Relaxed surfaces of ZnTi2Ir3 (C2/m)

Miller indices refer to the conventional cell with roughly a = 7.8 Å, b = 4.1 Å, c = 5.3 Å, beta = 96.4°. A slab's termination, or an adsorbate's site, needn't be the most stable one. Unless it was free, the lattice is the bulk crystal's, which may come from another functional.

A (310) slab (12 Ir, 8 Ti and 4 Zn atoms), relaxed in RPBE:
24
Lattice="5.4172 0 0 0.5253 7.4323 0 0 0 21.4744" pbc="T T F"
Zn 5.56 3.642 7.132
Ti 1.671 1.2 7.4
Ti 4.035 6.087 7.404
Ir 4.353 1.168 7.519
Ir 2.852 3.647 7.55
Ir 1.354 6.119 7.518
Ir 1.016 2.414 9.603
Ti 3.763 2.388 9.611
Ti 1.929 4.891 9.611
Ir 4.679 4.866 9.605
Ir 3.108 7.357 9.577
Zn 5.816 7.356 9.637
Zn 5.543 3.632 11.838
Ir 4.402 1.143 11.872
Ti 1.654 1.168 11.863
Ir 2.835 3.632 11.897
Ir 1.264 6.123 11.869
Ti 4.013 6.098 11.864
Ir 3.091 7.342 13.925
Ir 1.064 2.388 13.955
Ir 4.588 4.87 13.957
Ti 3.746 2.356 14.074
Ti 1.907 4.902 14.071
Zn 5.8 7.347 14.343

A (310) slab with CO added as an adsorbate (1 C, 12 Ir, 1 O, 8 Ti and 4 Zn atoms), relaxed in RPBE with the first 12 atoms held:
26
Lattice="5.4172 0 0 0.5253 7.4323 0 0 0 21.4744" pbc="T T F"
Zn 5.56 3.642 5.882
Ti 1.671 1.2 6.15
Ti 4.035 6.087 6.154
Ir 4.353 1.168 6.269
Ir 2.852 3.647 6.3
Ir 1.354 6.119 6.268
Ir 3.108 7.357 8.327
Ir 1.016 2.414 8.353
Ti 3.763 2.388 8.361
Ti 1.929 4.891 8.361
Ir 4.679 4.866 8.355
Zn 5.816 7.356 8.387
Ti 1.677 1.123 10.569
Ir 4.436 1.154 10.644
Zn 5.514 3.617 10.593
Ir 1.242 6.1 10.62
Ti 3.999 6.077 10.603
Ir 2.767 3.572 10.696
Ir 3.058 7.352 12.645
Ir 4.524 4.878 12.705
Ti 3.683 2.35 12.81
Ti 1.887 4.96 12.839
Ir 0.962 2.459 12.889
Zn 5.74 7.296 13.011
C 0.904 2.394 14.75
O 0.901 2.354 15.918

A (310) slab with CO added as an adsorbate (1 C, 12 Ir, 1 O, 8 Ti and 4 Zn atoms), relaxed in RPBE with the first 12 atoms held:
26
Lattice="5.4172 0 0 0.5253 7.4323 0 0 0 21.4744" pbc="T T F"
Zn 5.56 3.642 5.882
Ti 1.671 1.2 6.15
Ti 4.035 6.087 6.154
Ir 4.353 1.168 6.269
Ir 2.852 3.647 6.3
Ir 1.354 6.119 6.268
Ir 3.108 7.357 8.327
Ir 1.016 2.414 8.353
Ti 3.763 2.388 8.361
Ti 1.929 4.891 8.361
Ir 4.679 4.866 8.355
Zn 5.816 7.356 8.387
Ti 1.672 1.208 10.576
Ir 4.398 1.155 10.63
Zn 5.57 3.643 10.581
Ir 1.304 6.139 10.638
Ti 4.019 6.124 10.586
Ir 2.881 3.668 10.659
Ir 1.17 2.42 12.701
Ti 3.826 2.383 12.83
Ti 1.945 4.885 12.822
Ir 4.748 4.947 12.769
Ir 3.264 7.338 12.783
Zn 0.063 0.029 13.014
C 3.807 5.97 14.268
O 3.738 5.952 15.461
